Relaxed crystal structures

RuPt2 (P63/mmc), relaxed in r2SCAN:
{"group": "P6_3/mmc", "cell": {"a": 2.757, "c": 13.417}, "sites": [["Pt", "4f", "1/3", "2/3", 0.0879], ["Ru", "2b", 0, 0, 0.25]]}

Pt2Ag (P63/mmc), relaxed in r2SCAN:
{"group": "P6_3/mmc", "cell": {"a": 2.765, "c": 14.291}, "sites": [["Pt", "4f", "1/3", "2/3", 0.0828], ["Ag", "2b", 0, 0, 0.25]]}

Pt2Au (P63/mmc), relaxed in r2SCAN:
{"group": "P6_3/mmc", "cell": {"a": 2.794, "c": 14.191}, "sites": [["Pt", "4f", "1/3", "2/3", 0.0812], ["Au", "2b", 0, 0, 0.25]]}

PdPt2 (P63/mmc), relaxed in r2SCAN:
{"group": "P6_3/mmc", "cell": {"a": 2.755, "c": 13.845}, "sites": [["Pt", "4f", "1/3", "2/3", 0.0839], ["Pd", "2b", 0, 0, 0.25]]}

Pt2Cu (P63/mmc), relaxed in r2SCAN:
{"group": "P6_3/mmc", "cell": {"a": 2.72, "c": 13.31}, "sites": [["Pt", "4f", "1/3", "2/3", 0.0909], ["Cu", "2b", 0, 0, 0.25]]}

LaTl2 (P63/mmc), relaxed in PBEsol:
{"group": "P6_3/mmc", "cell": {"a": 5.183, "c": 7.358}, "sites": [["Tl", "4f", "1/3", "2/3", 0.4719], ["La", "2b", 0, 0, 0.25]]}

RePt2 (P63/mmc), relaxed in r2SCAN:
{"group": "P6_3/mmc", "cell": {"a": 2.788, "c": 13.395}, "sites": [["Pt", "4f", "1/3", "2/3", 0.0893], ["Re", "2b", 0, 0, 0.25]]}

TlBi2 (P6/mmm), relaxed in PBEsol:
{"group": "P6/mmm", "cell": {"a": 5.637, "c": 3.336}, "sites": [["Tl", "1a", 0, 0, 0], ["Bi", "2d", "1/3", "2/3", 0.5]]}

CaTl2 (P63/mmc), relaxed in r2SCAN:
{"group": "P6_3/mmc", "cell": {"a": 4.994, "c": 8.033}, "sites": [["Tl", "4f", "1/3", "2/3", 0.4473], ["Ca", "2b", 0, 0, 0.25]]}

Pt2B (P63/mmc), relaxed in PBEsol:
{"group": "P6_3/mmc", "cell": {"a": 2.897, "c": 10.324}, "sites": [["Pt", "4f", "1/3", "2/3", 0.1153], ["B", "2b", 0, 0, 0.25]]}

Ir2B (P63/mmc), relaxed in PBEsol:
{"group": "P6_3/mmc", "cell": {"a": 2.749, "c": 10.704}, "sites": [["Ir", "4f", "1/3", "2/3", 0.1116], ["B", "2b", 0, 0, 0.25]]}

Os2B (P63/mmc), relaxed in PBEsol:
{"group": "P6_3/mmc", "cell": {"a": 2.781, "c": 10.301}, "sites": [["Os", "4f", "1/3", "2/3", 0.108], ["B", "2b", 0, 0, 0.25]]}

Ir2B (P21/m), relaxed in r2SCAN:
{"group": "P2_1/m", "cell": {"a": 4.716, "b": 2.763, "c": 5.702, "beta": 91.8}, "sites": [["Ir", "2e", 0.2408, 0.25, 0.4941], ["Ir", "2e", 0.2415, 0.25, 0.9986], ["B", "2e", 0.5861, 0.25, 0.2515]]}
